Relaxed structures from a DFT study of Ru(cyclo[C(CHCH3)CHCHCHCH])(dmpd) adsorbed on Ru(0001)

They can include metastable forms and reference structures, such as a clean host or a free molecule. Learned potentials proposed many of the starting structures, and made any amorphous part.

A slab (C14H19Ru101), relaxed in rev-vdW-DF2 with the first 50 atoms held:
134
Lattice="13.5531 0 0 -6.7765 11.7373 0 0 0 25" pbc="T T F"
Ru 0 1.565 6
Ru 2.711 1.565 6
Ru 5.421 1.565 6
Ru 8.132 1.565 6
Ru 10.842 1.565 6
Ru -1.355 3.912 6
Ru 1.355 3.912 6
Ru 4.066 3.912 6
Ru 6.777 3.912 6
Ru 9.487 3.912 6
Ru -2.711 6.26 6
Ru 0 6.26 6
Ru 2.711 6.26 6
Ru 5.421 6.26 6
Ru 8.132 6.26 6
Ru -4.066 8.607 6
Ru -1.355 8.607 6
Ru 1.355 8.607 6
Ru 4.066 8.607 6
Ru 6.776 8.607 6
Ru -5.421 10.955 6
Ru -2.711 10.955 6
Ru 0 10.955 6
Ru 2.711 10.955 6
Ru 5.421 10.955 6
Ru 1.355 0.782 8.138
Ru 4.066 0.782 8.138
Ru 6.777 0.782 8.138
Ru 9.487 0.782 8.138
Ru 12.198 0.782 8.138
Ru 0 3.13 8.138
Ru 2.711 3.13 8.138
Ru 5.421 3.13 8.138
Ru 8.132 3.13 8.138
Ru 10.843 3.13 8.138
Ru -1.355 5.477 8.138
Ru 1.355 5.477 8.138
Ru 4.066 5.477 8.138
Ru 6.777 5.477 8.138
Ru 9.487 5.477 8.138
Ru -2.711 7.825 8.138
Ru 0 7.825 8.138
Ru 2.711 7.825 8.138
Ru 5.421 7.825 8.138
Ru 8.132 7.825 8.138
Ru -4.066 10.172 8.138
Ru -1.355 10.172 8.138
Ru 1.355 10.172 8.138
Ru 4.066 10.172 8.138
Ru 6.777 10.172 8.138
Ru -1.382 3.921 10.226
Ru 4.082 3.929 10.245
Ru -0.003 1.567 10.29
Ru 2.714 1.569 10.285
Ru 5.43 1.559 10.271
Ru 8.134 1.564 10.277
Ru 10.852 1.561 10.271
Ru 1.349 3.911 10.289
Ru 6.782 3.913 10.255
Ru 9.48 3.914 10.267
Ru 0.018 6.248 10.291
Ru 2.709 6.248 10.277
Ru -2.72 6.272 10.271
Ru 5.417 6.261 10.267
Ru 8.134 6.264 10.278
Ru -4.068 8.614 10.272
Ru -1.357 8.608 10.274
Ru 1.355 8.607 10.275
Ru 4.056 8.603 10.299
Ru 6.773 8.614 10.294
Ru -5.429 10.954 10.279
Ru -2.711 10.953 10.261
Ru 0.003 10.952 10.273
Ru 2.715 10.955 10.278
Ru 5.418 10.959 10.256
Ru 4.123 0.771 12.326
Ru 6.787 0.774 12.34
Ru 9.454 0.792 12.33
Ru -0.158 3.149 12.333
Ru 2.879 3.076 12.34
Ru 5.442 3.099 12.315
Ru 8.134 3.132 12.331
Ru 10.829 3.158 12.313
Ru -1.398 5.49 12.318
Ru 6.814 5.475 12.324
Ru 9.488 5.478 12.335
Ru -2.718 7.832 12.338
Ru 5.465 7.817 12.335
Ru 8.134 7.833 12.338
Ru -0.061 7.855 12.321
Ru -4.046 10.149 12.326
Ru -1.35 10.173 12.341
Ru 1.347 10.174 12.338
Ru 1.414 0.793 12.431
Ru 2.678 7.848 12.376
Ru 4.061 10.158 12.356
Ru 6.777 10.164 12.353
Ru 12.193 0.805 12.474
Ru 4.141 5.44 12.463
Ru 1.292 5.486 12.494
H 1.462 0.062 14.164
C 2.227 6.442 14.233
Ru 1.288 3.033 14.257
H 2.395 7.567 14.343
C 5.479 11.34 14.293
H 4.59 10.707 14.524
C 3.321 5.516 14.598
C 4.695 5.895 14.572
H 4.863 6.988 14.624
H 6.404 10.809 14.595
H 9.902 0.794 14.66
C 1.817 1.019 14.742
C 12.091 1 14.707
C 0.993 5.874 14.746
H 0.087 6.459 14.91
H 10.479 2.447 15.027
H 6.758 5.352 14.984
H 2.85 0.836 15.059
C 10.693 1.376 15.179
H 5.608 4.009 15.157
C 2.706 4.385 15.323
C 5.735 5.092 15.312
C -0.449 1.8 15.415
C 1.313 4.699 15.572
C 0.912 1.521 15.754
H 3.318 3.764 15.978
H -0.922 2.51 16.107
H 10.588 1.157 16.26
H 5.679 5.299 16.398
H 0.782 4.516 16.51
C 1.393 1.717 17.168
H 2.475 1.913 17.207
H 0.864 2.541 17.669
H 1.201 0.804 17.758

A slab (C14H19Ru101), relaxed in rev-vdW-DF2 with the first 50 atoms held:
134
Lattice="13.5531 0 0 -6.7765 11.7373 0 0 0 25" pbc="T T F"
Ru 0 1.565 6
Ru 2.711 1.565 6
Ru 5.421 1.565 6
Ru 8.132 1.565 6
Ru 10.842 1.565 6
Ru -1.355 3.912 6
Ru 1.355 3.912 6
Ru 4.066 3.912 6
Ru 6.777 3.912 6
Ru 9.487 3.912 6
Ru -2.711 6.26 6
Ru 0 6.26 6
Ru 2.711 6.26 6
Ru 5.421 6.26 6
Ru 8.132 6.26 6
Ru -4.066 8.607 6
Ru -1.355 8.607 6
Ru 1.355 8.607 6
Ru 4.066 8.607 6
Ru 6.776 8.607 6
Ru -5.421 10.955 6
Ru -2.711 10.955 6
Ru 0 10.955 6
Ru 2.711 10.955 6
Ru 5.421 10.955 6
Ru 1.355 0.782 8.138
Ru 4.066 0.782 8.138
Ru 6.777 0.782 8.138
Ru 9.487 0.782 8.138
Ru 12.198 0.782 8.138
Ru 0 3.13 8.138
Ru 2.711 3.13 8.138
Ru 5.421 3.13 8.138
Ru 8.132 3.13 8.138
Ru 10.843 3.13 8.138
Ru -1.355 5.477 8.138
Ru 1.355 5.477 8.138
Ru 4.066 5.477 8.138
Ru 6.777 5.477 8.138
Ru 9.487 5.477 8.138
Ru -2.711 7.825 8.138
Ru 0 7.825 8.138
Ru 2.711 7.825 8.138
Ru 5.421 7.825 8.138
Ru 8.132 7.825 8.138
Ru -4.066 10.172 8.138
Ru -1.355 10.172 8.138
Ru 1.355 10.172 8.138
Ru 4.066 10.172 8.138
Ru 6.777 10.172 8.138
Ru 2.721 6.231 10.24
Ru 0.001 1.563 10.268
Ru 2.715 1.557 10.278
Ru 5.423 1.562 10.268
Ru 8.127 1.568 10.281
Ru 10.848 1.57 10.277
Ru -1.355 3.91 10.277
Ru 1.359 3.911 10.274
Ru 4.079 3.909 10.265
Ru 6.776 3.903 10.278
Ru 9.491 3.912 10.269
Ru -2.704 6.263 10.274
Ru 0.006 6.26 10.285
Ru 5.406 6.272 10.291
Ru 8.139 6.258 10.268
Ru -4.062 8.604 10.282
Ru -1.357 8.6 10.276
Ru 1.343 8.611 10.265
Ru 4.061 8.611 10.259
Ru 6.767 8.606 10.286
Ru -5.418 10.949 10.271
Ru -2.714 10.961 10.274
Ru -0.006 10.967 10.28
Ru 2.734 10.956 10.277
Ru 5.428 10.954 10.261
Ru 1.361 0.78 12.335
Ru 4.056 0.769 12.332
Ru 9.511 0.82 12.344
Ru 12.206 0.766 12.335
Ru -0.003 3.116 12.333
Ru 2.679 3.091 12.315
Ru 5.423 3.118 12.347
Ru 10.847 3.149 12.341
Ru 8.155 3.156 12.329
Ru -1.362 5.469 12.341
Ru 1.347 5.455 12.327
Ru 6.818 5.485 12.332
Ru 9.53 5.459 12.333
Ru 2.664 7.747 12.309
Ru -2.73 7.796 12.338
Ru -4.058 10.179 12.336
Ru 6.782 10.215 12.335
Ru 6.827 0.817 12.405
Ru 0.032 7.798 12.423
Ru 5.487 7.824 12.435
Ru 8.146 7.85 12.351
Ru -1.403 10.15 12.364
Ru 1.381 10.207 12.368
Ru 4.125 10.274 12.368
Ru 4.086 5.399 12.508
C 6.595 7.061 14.113
C -0.099 9.498 14.161
H 6.824 5.968 14.307
Ru 3.436 8.503 14.288
H -1.174 9.864 14.318
C 7.696 0.118 14.361
H 6.609 0.477 14.391
C 4.735 4.423 14.42
H 7.539 7.604 14.409
C 0.985 10.421 14.54
H 4.337 3.417 14.632
C 0.247 8.161 14.648
C 3.803 5.507 14.697
H 1.608 5.698 14.75
H 5.766 4.53 14.761
H 2.22 4.029 14.942
C 5.446 7.564 14.924
H 9.667 0.795 15.047
H -0.526 7.497 15.042
H 8.393 2.031 15.124
C 2.426 5.083 15.182
C 8.593 0.959 15.253
C 4.263 6.798 15.284
C 1.947 9.673 15.348
C 1.522 8.298 15.409
H 6.514 9.387 15.436
C 5.838 8.658 15.906
H 2.551 10.177 16.111
H 8.424 0.693 16.315
H 2.35 5.197 16.282
H 3.95 6.916 16.336
H 1.699 7.656 16.273
H 4.968 9.214 16.298
H 6.352 8.207 16.776

A slab (C14H19Ru101), relaxed in rev-vdW-DF2 with the first 50 atoms held:
134
Lattice="13.5531 0 0 -6.7765 11.7373 0 0 0 25" pbc="T T F"
Ru 0 1.565 6
Ru 2.711 1.565 6
Ru 5.421 1.565 6
Ru 8.132 1.565 6
Ru 10.842 1.565 6
Ru -1.355 3.912 6
Ru 1.355 3.912 6
Ru 4.066 3.912 6
Ru 6.777 3.912 6
Ru 9.487 3.912 6
Ru -2.711 6.26 6
Ru 0 6.26 6
Ru 2.711 6.26 6
Ru 5.421 6.26 6
Ru 8.132 6.26 6
Ru -4.066 8.607 6
Ru -1.355 8.607 6
Ru 1.355 8.607 6
Ru 4.066 8.607 6
Ru 6.776 8.607 6
Ru -5.421 10.955 6
Ru -2.711 10.955 6
Ru 0 10.955 6
Ru 2.711 10.955 6
Ru 5.421 10.955 6
Ru 1.355 0.782 8.138
Ru 4.066 0.782 8.138
Ru 6.777 0.782 8.138
Ru 9.487 0.782 8.138
Ru 12.198 0.782 8.138
Ru 0 3.13 8.138
Ru 2.711 3.13 8.138
Ru 5.421 3.13 8.138
Ru 8.132 3.13 8.138
Ru 10.843 3.13 8.138
Ru -1.355 5.477 8.138
Ru 1.355 5.477 8.138
Ru 4.066 5.477 8.138
Ru 6.777 5.477 8.138
Ru 9.487 5.477 8.138
Ru -2.711 7.825 8.138
Ru 0 7.825 8.138
Ru 2.711 7.825 8.138
Ru 5.421 7.825 8.138
Ru 8.132 7.825 8.138
Ru -4.066 10.172 8.138
Ru -1.355 10.172 8.138
Ru 1.355 10.172 8.138
Ru 4.066 10.172 8.138
Ru 6.777 10.172 8.138
Ru -1.344 3.893 10.232
Ru 0.004 1.557 10.268
Ru 2.715 1.56 10.284
Ru 5.419 1.566 10.268
Ru 8.135 1.578 10.278
Ru 10.846 1.556 10.267
Ru 1.354 3.909 10.271
Ru 4.063 3.911 10.269
Ru 6.793 3.919 10.281
Ru 9.489 3.936 10.261
Ru -2.716 6.254 10.28
Ru 0.005 6.265 10.259
Ru 2.7 6.259 10.286
Ru 5.422 6.257 10.288
Ru 8.153 6.252 10.263
Ru -4.071 8.609 10.26
Ru -1.348 8.599 10.287
Ru 1.351 8.604 10.269
Ru 4.079 8.608 10.268
Ru 6.766 8.611 10.274
Ru -5.418 10.955 10.268
Ru -2.708 10.96 10.278
Ru 0.002 10.954 10.268
Ru 2.706 10.956 10.277
Ru 5.425 10.958 10.286
Ru 1.357 0.767 12.343
Ru 4.079 0.777 12.341
Ru 6.777 0.801 12.335
Ru 9.494 0.761 12.328
Ru 12.214 0.775 12.337
Ru -0.009 3.111 12.319
Ru 2.718 3.093 12.33
Ru 5.424 3.121 12.333
Ru 8.096 3.126 12.341
Ru 10.833 3.149 12.339
Ru -1.253 5.389 12.306
Ru 4.106 5.478 12.342
Ru 6.755 5.456 12.335
Ru 5.408 7.839 12.33
Ru 8.134 7.802 12.347
Ru -4.05 10.173 12.328
Ru -1.361 10.21 12.335
Ru 1.359 10.234 12.319
Ru 4.079 10.191 12.337
Ru 6.774 10.184 12.336
Ru -2.695 7.934 12.351
Ru 2.724 7.862 12.358
Ru 1.401 5.408 12.458
Ru -0.034 7.869 12.547
Ru 9.531 5.509 12.646
H 10.456 3.089 14.139
C 1.424 7.59 14.209
H 7.996 7.611 14.181
C 9.933 4.141 14.261
C 8.633 6.628 14.292
H 2.492 8.019 14.283
Ru -1.891 6.501 14.37
C 2.202 5.187 14.527
H 3.239 5.595 14.517
H 8.926 3.808 14.625
C 1.202 6.199 14.646
H 7.871 5.945 14.727
C 0.34 8.401 14.735
H 2.784 3.13 14.93
H 0.417 9.481 14.878
H 1.07 3.477 15.243
H -4.094 9.153 15.215
C 2.083 3.899 15.305
C -3.872 7.002 15.302
C 10.736 4.745 15.386
C -0.023 6.194 15.464
H -1.307 3.2 15.559
C -0.491 7.561 15.598
C -3.187 5.971 16.015
C -4.033 8.349 15.966
C -2.036 3.733 16.191
H -0.146 5.438 16.236
H 2.333 4.068 16.37
H -0.971 7.967 16.491
H 10.822 2.973 16.592
H 8.581 8.372 16.551
H -3.2 8.577 16.645
H -1.513 4.182 17.046
H -2.79 6.185 17.014

A slab (C14H19Ru101), relaxed in rev-vdW-DF2 with the first 50 atoms held:
134
Lattice="13.5531 0 0 -6.7765 11.7373 0 0 0 25" pbc="T T F"
Ru 0 1.565 6
Ru 2.711 1.565 6
Ru 5.421 1.565 6
Ru 8.132 1.565 6
Ru 10.842 1.565 6
Ru -1.355 3.912 6
Ru 1.355 3.912 6
Ru 4.066 3.912 6
Ru 6.777 3.912 6
Ru 9.487 3.912 6
Ru -2.711 6.26 6
Ru 0 6.26 6
Ru 2.711 6.26 6
Ru 5.421 6.26 6
Ru 8.132 6.26 6
Ru -4.066 8.607 6
Ru -1.355 8.607 6
Ru 1.355 8.607 6
Ru 4.066 8.607 6
Ru 6.776 8.607 6
Ru -5.421 10.955 6
Ru -2.711 10.955 6
Ru 0 10.955 6
Ru 2.711 10.955 6
Ru 5.421 10.955 6
Ru 1.355 0.782 8.138
Ru 4.066 0.782 8.138
Ru 6.777 0.782 8.138
Ru 9.487 0.782 8.138
Ru 12.198 0.782 8.138
Ru 0 3.13 8.138
Ru 2.711 3.13 8.138
Ru 5.421 3.13 8.138
Ru 8.132 3.13 8.138
Ru 10.843 3.13 8.138
Ru -1.355 5.477 8.138
Ru 1.355 5.477 8.138
Ru 4.066 5.477 8.138
Ru 6.777 5.477 8.138
Ru 9.487 5.477 8.138
Ru -2.711 7.825 8.138
Ru 0 7.825 8.138
Ru 2.711 7.825 8.138
Ru 5.421 7.825 8.138
Ru 8.132 7.825 8.138
Ru -4.066 10.172 8.138
Ru -1.355 10.172 8.138
Ru 1.355 10.172 8.138
Ru 4.066 10.172 8.138
Ru 6.777 10.172 8.138
Ru 0.002 10.921 10.232
Ru 0.002 1.563 10.273
Ru 2.731 1.57 10.281
Ru 5.42 1.567 10.282
Ru 8.15 1.565 10.251
Ru 10.839 1.565 10.267
Ru -1.356 3.919 10.294
Ru 1.353 3.913 10.269
Ru 4.048 3.91 10.27
Ru 6.783 3.911 10.268
Ru 9.477 3.897 10.286
Ru -2.71 6.262 10.283
Ru -0.002 6.258 10.282
Ru 2.705 6.259 10.262
Ru 5.417 6.267 10.274
Ru 8.134 6.268 10.267
Ru -4.062 8.61 10.282
Ru -1.362 8.598 10.279
Ru 1.36 8.604 10.275
Ru 4.064 8.608 10.28
Ru 6.777 8.605 10.278
Ru -5.418 10.945 10.256
Ru -2.711 10.969 10.292
Ru 2.713 10.96 10.267
Ru 5.416 10.953 10.262
Ru 6.848 0.673 12.301
Ru 1.332 0.775 12.325
Ru 12.195 0.761 12.325
Ru -0.023 3.158 12.333
Ru 5.428 3.285 12.341
Ru -1.337 5.491 12.344
Ru 1.358 5.508 12.337
Ru 4.066 5.491 12.331
Ru 6.746 5.524 12.321
Ru 9.489 5.508 12.346
Ru -2.698 7.84 12.341
Ru 0.007 7.824 12.342
Ru 2.712 7.82 12.341
Ru 5.419 7.835 12.342
Ru 8.12 7.849 12.335
Ru -4.043 10.137 12.34
Ru -1.337 10.14 12.332
Ru 1.348 10.151 12.327
Ru 4.077 10.166 12.335
Ru 6.754 10.152 12.326
Ru 9.462 0.767 12.41
Ru 10.877 3.124 12.351
Ru 4.047 0.733 12.478
Ru 2.714 3.14 12.467
Ru 8.11 3.184 12.489
Ru 6.082 1.781 14.249
C 9.355 2.561 14.347
C 2.838 0.387 14.409
C 1.518 1.043 14.418
H 10.426 2.906 14.421
H 9.827 5.278 14.352
C 1.76 2.489 14.497
C 9.164 1.12 14.558
C 8.381 3.597 14.631
C 3.164 2.724 14.664
C 3.845 1.401 14.807
H 0.992 3.198 14.82
H -3.848 11.106 14.801
H 0.675 0.585 14.943
H 8.158 5.749 14.93
H 0.815 11.403 14.92
H 11.285 0.734 14.959
C 8.929 4.967 14.972
C 7.795 0.737 15.089
H 3.567 3.621 15.136
C 10.288 0.444 15.342
H 3.434 11.085 15.283
C 7.117 3.251 15.354
H 6.428 4.115 15.364
H -1.674 10.71 15.505
C 4.874 1.113 15.818
H 9.353 4.971 15.998
H 7.763 0.911 16.182
C -1.752 11.438 16.33
H 10.231 0.735 16.41
H 7.3 2.921 16.393
H 4.945 1.88 16.607
H -0.842 11.343 16.94
H -2.609 11.146 16.963

A slab (C14H19Ru101), relaxed in rev-vdW-DF2 with the first 50 atoms held:
134
Lattice="13.5531 0 0 -6.7765 11.7373 0 0 0 25" pbc="T T F"
Ru 0 1.565 6
Ru 2.711 1.565 6
Ru 5.421 1.565 6
Ru 8.132 1.565 6
Ru 10.842 1.565 6
Ru -1.355 3.912 6
Ru 1.355 3.912 6
Ru 4.066 3.912 6
Ru 6.777 3.912 6
Ru 9.487 3.912 6
Ru -2.711 6.26 6
Ru 0 6.26 6
Ru 2.711 6.26 6
Ru 5.421 6.26 6
Ru 8.132 6.26 6
Ru -4.066 8.607 6
Ru -1.355 8.607 6
Ru 1.355 8.607 6
Ru 4.066 8.607 6
Ru 6.776 8.607 6
Ru -5.421 10.955 6
Ru -2.711 10.955 6
Ru 0 10.955 6
Ru 2.711 10.955 6
Ru 5.421 10.955 6
Ru 1.355 0.782 8.138
Ru 4.066 0.782 8.138
Ru 6.777 0.782 8.138
Ru 9.487 0.782 8.138
Ru 12.198 0.782 8.138
Ru 0 3.13 8.138
Ru 2.711 3.13 8.138
Ru 5.421 3.13 8.138
Ru 8.132 3.13 8.138
Ru 10.843 3.13 8.138
Ru -1.355 5.477 8.138
Ru 1.355 5.477 8.138
Ru 4.066 5.477 8.138
Ru 6.777 5.477 8.138
Ru 9.487 5.477 8.138
Ru -2.711 7.825 8.138
Ru 0 7.825 8.138
Ru 2.711 7.825 8.138
Ru 5.421 7.825 8.138
Ru 8.132 7.825 8.138
Ru -4.066 10.172 8.138
Ru -1.355 10.172 8.138
Ru 1.355 10.172 8.138
Ru 4.066 10.172 8.138
Ru 6.777 10.172 8.138
Ru -0.01 6.252 10.231
Ru -0.02 10.965 10.246
Ru 5.44 10.961 10.249
Ru 0.002 1.566 10.28
Ru 2.708 1.567 10.281
Ru 5.416 1.578 10.265
Ru 8.137 1.555 10.259
Ru 10.834 1.554 10.281
Ru -1.349 3.913 10.29
Ru 1.359 3.92 10.281
Ru 4.069 3.914 10.285
Ru 6.774 3.91 10.264
Ru 9.496 3.91 10.26
Ru -2.711 6.256 10.283
Ru 2.705 6.274 10.303
Ru 5.418 6.258 10.28
Ru 8.132 6.258 10.271
Ru -4.07 8.606 10.276
Ru -1.371 8.618 10.264
Ru 1.359 8.597 10.276
Ru 4.072 8.613 10.268
Ru 6.785 8.605 10.271
Ru -5.418 10.95 10.268
Ru 2.71 10.949 10.272
Ru -2.718 10.956 10.279
Ru 1.356 0.776 12.337
Ru 4.032 0.757 12.338
Ru 12.224 0.784 12.338
Ru 0.012 3.091 12.339
Ru 2.698 3.121 12.331
Ru 10.888 3.124 12.334
Ru 8.146 3.157 12.323
Ru 4.098 5.475 12.335
Ru 6.774 5.51 12.329
Ru 9.505 5.499 12.325
Ru -2.749 7.841 12.332
Ru -0.04 7.821 12.332
Ru 5.459 7.811 12.338
Ru 8.131 7.805 12.343
Ru 1.218 10.097 12.319
Ru -4.065 10.164 12.346
Ru -1.363 10.152 12.321
Ru 6.785 10.173 12.336
Ru 6.786 0.741 12.352
Ru 5.404 3.119 12.414
Ru -1.382 5.442 12.355
Ru 1.369 5.483 12.438
Ru 4.218 10.125 12.354
Ru 9.495 0.793 12.467
Ru 2.73 7.873 12.514
C 0.196 6.348 14.095
H -0.087 7.461 14.199
Ru 2.772 10.346 14.213
C 8.162 2.955 14.448
C 7.22 0.781 14.488
C 9.265 1.992 14.473
C 6.907 2.206 14.476
C 1.551 6.053 14.54
C 8.718 0.637 14.566
C 5.588 2.799 14.587
H -0.625 5.759 14.559
C 2.547 7.166 14.584
H 4.383 0.968 14.678
H 3.552 6.763 14.8
H 10.246 2.247 14.883
H 8.247 3.935 14.926
H 6.572 0.066 14.998
H 5.62 3.823 14.99
C 4.502 1.943 15.206
H 3.523 2.44 15.174
H 1.101 4.072 15.327
H 2.814 4.553 15.447
C 2.323 8.396 15.387
H 0.2 8.967 15.369
H 9.185 0.042 15.452
C 1.778 4.919 15.515
H 4.454 8.781 15.61
C 3.446 9.131 15.856
C 0.994 8.659 16.068
H 4.729 1.691 16.261
H 1.621 5.276 16.552
H 0.64 7.753 16.591
H 1.104 9.461 16.812
H 3.358 9.677 16.799
